Relaxed structures: Hf2InP

Biaxial strain was applied to Hf2InP in the (0001) plane. Positive strain is tensile. Indices refer to the conventional cell of the ordered crystal (P63/mmc). The atoms and the rest of the lattice relaxed, so that the only stress is the imposed one.

Hf2InP (P63/mmc), relaxed in PBEsol (GPAW):
{"group": "P6_3/mmc", "cell": {"a": 3.524, "c": 14.971}, "sites": [["Hf", "4f", "1/3", "2/3", 0.5974], ["In", "2c", "1/3", "2/3", 0.25], ["P", "2a", 0, 0, 0]]}

Hf2InP (P63/mmc), -0.75% biaxial strain in the (0001) plane, relaxed in r2SCAN (VASP):
{"group": "P6_3/mmc", "cell": {"a": 3.521, "c": 15.147}, "sites": [["Hf", "4f", "1/3", "2/3", 0.5968], ["In", "2c", "1/3", "2/3", 0.25], ["P", "2a", 0, 0, 0]]}

Hf2InP (P63/mmc), -0.75% biaxial strain in the (0001) plane, relaxed in PBEsol (GPAW):
{"group": "P6_3/mmc", "cell": {"a": 3.498, "c": 15.086}, "sites": [["Hf", "4f", "1/3", "2/3", 0.5975], ["In", "2c", "1/3", "2/3", 0.25], ["P", "2a", 0, 0, 0]]}

Hf2InP (P63/mmc), +0.75% biaxial strain in the (0001) plane, relaxed in r2SCAN (VASP):
{"group": "P6_3/mmc", "cell": {"a": 3.574, "c": 14.923}, "sites": [["Hf", "4f", "1/3", "2/3", 0.5967], ["In", "2c", "1/3", "2/3", 0.25], ["P", "2a", 0, 0, 0]]}

Hf2InP (P63/mmc), +0.75% biaxial strain in the (0001) plane, relaxed in PBEsol (GPAW):
{"group": "P6_3/mmc", "cell": {"a": 3.551, "c": 14.854}, "sites": [["Hf", "4f", "1/3", "2/3", 0.5974], ["In", "2c", "1/3", "2/3", 0.25], ["P", "2a", 0, 0, 0]]}

Hf2InP (P63/mmc), +1.5% biaxial strain in the (0001) plane, relaxed in r2SCAN (VASP):
{"group": "P6_3/mmc", "cell": {"a": 3.6, "c": 14.818}, "sites": [["Hf", "4f", "1/3", "2/3", 0.5966], ["In", "2c", "1/3", "2/3", 0.25], ["P", "2a", 0, 0, 0]]}

Hf2InP (P63/mmc), +1.5% biaxial strain in the (0001) plane, relaxed in PBEsol (GPAW):
{"group": "P6_3/mmc", "cell": {"a": 3.577, "c": 14.744}, "sites": [["Hf", "4f", "1/3", "2/3", 0.5973], ["In", "2c", "1/3", "2/3", 0.25], ["P", "2a", 0, 0, 0]]}

Hf2InP (P63/mmc), +1.5% biaxial strain in the (0001) plane, other dimensions held, relaxed in r2SCAN (VASP):
{"group": "P6_3/mmc", "cell": {"a": 3.6, "c": 15.036}, "sites": [["Hf", "4f", "1/3", "2/3", 0.596], ["In", "2c", "1/3", "2/3", 0.25], ["P", "2a", 0, 0, 0]]}

Hf2InP (P63/mmc), +1.5% biaxial strain in the (0001) plane, other dimensions held, relaxed in PBEsol (GPAW):
{"group": "P6_3/mmc", "cell": {"a": 3.577, "c": 14.97}, "sites": [["Hf", "4f", "1/3", "2/3", 0.5967], ["In", "2c", "1/3", "2/3", 0.25], ["P", "2a", 0, 0, 0]]}
